Relaxed structures: amorphous SiO2/HfO2 with an oxide layer of 50% Gd and 50% Sn

Each slab has the added oxide between SiO2 below and HfO2 above. Learned potentials melted, quenched and relaxed it. DFT then relaxed only its middle, for up to 12 steps.

A slab (Gd4Hf24O110Si24Sn4), relaxed in r2SCAN:
166
Lattice="10.5 0 0 0 10.5 0 0 0 29" pbc="T T F"
O 7.371 4.934 5.205
O 4.651 5.591 5.177
O 9.384 2.866 5.447
O 2.756 3.813 5.413
O 6.246 7.569 5.391
O 1.428 1.684 5.452
O 9.777 0.232 5.716
Si 6.162 5.963 5.694
O 4.251 1.66 5.879
Si 10.389 1.69 6.02
Si 8.045 3.649 6.033
Si 3.29 5.213 5.995
O 2.093 6.323 6.008
O 6.211 10.37 6.017
Si 2.782 2.344 6.101
O 6.855 2.518 6.056
O 8.3 8.687 6.165
Si 6.706 8.83 6.337
O 0.492 8.458 6.355
Si 5.757 1.38 6.492
Si 9.676 9.382 6.6
Si 1.117 7.121 7.046
O 6.214 5.723 7.299
O 8.59 4.231 7.473
O 3.717 4.89 7.526
O 10.267 6.33 7.532
O 10.495 1.789 7.652
O 2.528 2.356 7.719
O 6.161 8.542 7.834
O 5.701 1.542 8.105
O 9.468 9.701 8.171
O 0.676 4.146 8.337
Si 9.78 4.975 8.298
Si 5.046 5.304 8.331
O 2.06 7.514 8.317
Si 1.121 2.605 8.493
O 5.549 4.044 9.166
Si 5.234 8.251 9.15
O 4.908 6.628 9.282
O 3.799 9.025 9.282
Si 5.63 2.455 9.396
Si 2.34 8.306 9.697
O 9.374 5.289 9.823
Si 9.867 9.578 9.758
O 0.957 9.213 9.902
O 1.125 2.132 10.036
O 4.281 2.032 10.162
O 6.947 2.195 10.322
O 6.144 8.685 10.406
O 9.643 0.506 10.523
O 8.808 8.617 10.572
O 2.614 7.422 10.991
Si 10.412 1.791 11.068
O 9.388 3.066 11.188
Si 9.79 4.703 11.286
Si 7.398 8.509 11.418
O 0.859 4.656 11.65
Si 4.015 1.971 11.734
Si 7.063 2.77 11.835
O 6.871 4.342 11.895
O 3.563 0.459 12.079
O 3.178 3.214 12.245
O 7.164 7.1 12.168
O 5.544 2.099 12.433
O 8.989 5.469 12.417
O 0.611 1.563 12.546
Gd 3.8 6.633 12.588
O 7.246 9.664 12.553
Si 7.356 5.613 12.872
O 7.881 2.015 13.025
Sn 1.591 3.815 13.289
O 4.163 8.594 13.347
Si 3.613 10.066 13.45
Sn 6.533 0.637 13.582
O 5.683 5.72 13.582
Si 1.113 0.925 13.985
O 2.55 5.409 13.998
O 2.065 10.109 13.954
O 4.626 0.46 14.441
O 7.774 5.18 14.478
O 2.072 2.136 14.558
O 0.072 3.99 14.583
O 10.437 0.586 15.002
O 8.723 8.135 15.341
O 7.213 0.236 15.38
Hf 5.864 5.097 15.483
O 4.261 3.922 15.641
Hf 8.977 4.05 15.632
O 6.969 3.279 15.958
Hf 2.594 5.425 16.036
O 4.316 6.453 15.983
O 1.119 6.764 16.039
Sn 7.057 8.807 16.131
Gd 3.724 1.958 16.264
O 6.755 6.763 16.635
O 9.222 2.311 16.734
Hf 9.975 7.46 16.656
Hf 0.164 0.757 16.956
O 5.268 8.866 17.049
Sn 7.276 1.549 17.088
O 9.112 5.458 17.079
O 2.082 3.857 17.185
O 10.463 9.329 17.374
O 2.078 0.897 17.505
O 5.414 0.939 17.602
O 7.721 9.938 17.696
Hf 4.788 6.984 17.89
O 5.835 5.038 18.052
O 2.832 6.194 18.123
Hf 7.681 6.208 18.492
O 9.219 7.572 18.636
O 9.649 0.945 18.714
O 7.238 2.528 18.883
O 6.468 7.667 19.039
Hf 5.682 9.719 18.96
O 3.828 2.708 19.066
Hf 2.356 4.361 19.119
O 3.979 8.326 19.158
Hf 9.275 9.575 19.258
Hf 2.51 1.214 19.476
O 1.132 2.698 19.567
Hf 5.709 3.718 19.555
Gd 9.385 2.908 19.692
Gd 1.984 7.723 19.719
O 4.147 0.148 19.992
O 7.624 4.827 19.967
O 4.156 5.003 20.046
O 0.862 5.4 19.957
O 0.803 9.874 19.98
O 7.505 10.122 20.057
O 2.402 1.344 21.614
O 5.896 1.342 21.608
O 9.405 1.345 21.606
O 2.402 6.592 21.61
O 5.899 6.593 21.61
O 9.403 6.596 21.608
O 2.4 4.07 21.804
O 5.897 4.072 21.799
O 9.399 4.074 21.801
O 2.402 9.319 21.802
O 5.898 9.321 21.806
O 9.402 9.325 21.802
Hf 0.649 5.19 22.094
Hf 4.148 5.191 22.095
Hf 7.649 5.19 22.094
Hf 0.653 10.441 22.095
Hf 4.149 10.44 22.099
Hf 7.65 10.439 22.093
Hf 2.399 2.606 23.196
Hf 5.898 2.605 23.189
Hf 9.399 2.604 23.189
Hf 2.4 7.855 23.193
Hf 5.899 7.854 23.194
Hf 9.401 7.857 23.19
O 0.65 1.316 23.566
O 4.151 1.317 23.568
O 7.651 1.315 23.559
O 0.647 3.757 23.619
O 4.149 3.758 23.622
O 7.647 3.755 23.615
O 0.65 6.567 23.562
O 4.149 6.565 23.566
O 7.651 6.566 23.562
O 0.65 9.008 23.62
O 4.148 9.007 23.626
O 7.65 9.006 23.619

A slab (Gd4Hf24O110Si24Sn4), relaxed in r2SCAN:
166
Lattice="10.5 0 0 0 10.5 0 0 0 29" pbc="T T F"
O 0.847 8.879 5.158
O 0.932 1.259 5.373
O 0.265 6.257 5.484
O 2.784 7.264 5.5
Si 1.23 7.497 5.928
Si 0.783 10.255 6.009
O 1.045 3.868 6.078
O 8.918 4.305 6.147
O 5.348 8.243 6.11
O 4.71 5.647 6.238
Si 10.377 4.962 6.391
Si 4.135 7.156 6.357
Si 1.398 2.364 6.502
O 9.794 10.191 6.605
O 8.168 1.87 6.728
O 2.973 2.084 6.804
O 4.761 0.127 6.894
O 6.418 3.913 6.925
O 2.071 10.156 7.027
Si 7.937 3.423 7.102
O 7.31 9.97 7.11
Si 5.804 9.42 7.178
Si 8.584 0.428 7.352
Si 3.33 0.616 7.433
Si 5.347 4.935 7.553
O 1.03 7.616 7.557
O 0.608 2.029 7.883
O 3.703 7.353 7.916
O 10.328 5.417 7.954
O 4.253 4.157 8.462
O 5.888 6.121 8.575
O 8.192 3.64 8.675
Si 0.256 6.779 8.722
O 5.713 8.797 8.682
O 9.165 0.664 8.874
O 3.46 0.611 9.041
Si 4.938 7.411 8.972
Si 0.98 2.267 9.458
Si 8.647 2.283 9.532
O 9.424 7.174 9.531
O 2.213 3.231 9.568
O 1.487 6.574 9.826
Si 3.779 3.579 9.919
O 2.261 9.024 10.024
O 10.099 2.698 10.209
Si 2.667 0.036 10.307
O 1.29 0.918 10.338
O 4.174 7.273 10.38
O 4.733 2.469 10.507
Si 2.562 7.532 10.551
O 7.697 1.855 10.707
O 9.879 9.244 10.901
Si 9.248 7.812 11.037
O 3.484 4.627 11.185
O 3.513 0.173 11.689
Gd 9.682 0.616 11.711
O 7.734 7.806 11.656
Gd 5.94 1.292 12.001
O 10.088 6.928 12.1
O 2.418 7.635 12.167
O 7.749 0.162 12.635
Si 3.431 4.216 12.743
O 0.066 4.7 13.038
O 4.871 3.545 13.175
O 5.527 9.583 13.213
O 0.937 10.35 13.158
O 2.368 3.111 13.309
Sn 7.558 8.831 13.359
Sn 2.797 9.979 13.441
Si 10.327 6.237 13.505
O 3.417 5.61 13.612
O 7 2.402 13.722
Si 2.63 7.007 13.656
O 9.544 9.166 13.836
O 9.968 1.577 13.91
O 7.059 5.033 14.142
Si 6.155 3.708 14.158
Sn 0.466 3.274 14.279
O 1.159 6.801 14.275
O 3.376 8.261 14.412
Si 10.386 10.396 14.581
O 3.868 0.489 14.738
O 9.196 6.297 14.673
O 6.744 8.063 15.129
Sn 5.231 9.471 15.222
O 9.063 3.658 15.267
Si 8.269 5.115 15.27
Hf 8.074 1.69 15.389
O 1.182 10.493 15.592
O 9.186 0.202 15.714
O 6.448 0.506 15.745
Gd 3.595 2.454 15.68
O 5.636 3.5 15.67
O 1.61 3.65 15.785
O 7.629 5.297 16.751
O 4.973 9.248 17.241
O 7.648 2.079 17.344
O 2.447 1.883 17.441
Gd 6.468 7.247 17.414
O 2.351 8.881 17.514
O 5.025 2.037 17.589
O 10.442 2.072 17.564
O 5.111 5.395 17.568
O 10.39 5.508 17.567
O 2.376 5.596 17.552
O 10.37 8.898 17.631
O 7.553 9.198 17.636
Hf 1.132 0.134 17.716
Hf 1.162 3.822 17.82
Hf 6.265 3.767 17.767
Hf 6.463 0.325 17.899
Hf 1.187 7.247 17.984
Hf 9.086 2.069 19.028
O 7.878 3.872 19.048
O 7.973 7.139 19.012
Hf 3.747 8.974 19.019
Hf 8.97 9.039 19.031
Hf 3.689 1.937 19.112
Hf 3.774 5.544 19.051
Hf 9.08 5.515 19.091
O 2.592 0.198 19.239
O 2.65 3.722 19.202
O 7.898 0.437 19.323
O 10.393 0.264 19.431
O 2.605 7.267 19.418
O 5.109 7.345 19.382
O 5.14 0.205 19.479
O 5.175 3.729 19.514
O 10.415 3.768 19.524
O 10.427 7.212 19.569
O 4.008 2.018 21.155
O 9.255 2.016 21.151
O 4.003 5.51 21.157
O 9.253 5.51 21.158
O 4.007 9.009 21.158
O 9.255 9.007 21.156
O 6.532 2.011 21.347
O 1.281 2.013 21.351
O 1.278 5.511 21.36
O 6.53 5.51 21.354
O 1.281 9.009 21.354
O 6.531 9.01 21.351
Hf 0.169 0.261 21.638
Hf 5.419 0.261 21.64
Hf 0.166 3.761 21.644
Hf 5.415 3.76 21.639
Hf 0.166 7.26 21.647
Hf 5.416 7.258 21.641
Hf 2.753 2.012 22.739
Hf 8.003 2.012 22.735
Hf 2.752 5.51 22.743
Hf 8.001 5.509 22.742
Hf 2.752 9.009 22.742
Hf 8.001 9.009 22.739
O 4.046 0.263 23.11
O 9.295 0.263 23.105
O 4.044 3.76 23.113
O 9.295 3.76 23.115
O 4.043 7.26 23.112
O 9.293 7.261 23.117
O 1.606 0.262 23.165
O 6.856 0.263 23.165
O 1.603 3.759 23.171
O 6.853 3.759 23.164
O 1.603 7.263 23.174
O 6.853 7.261 23.167
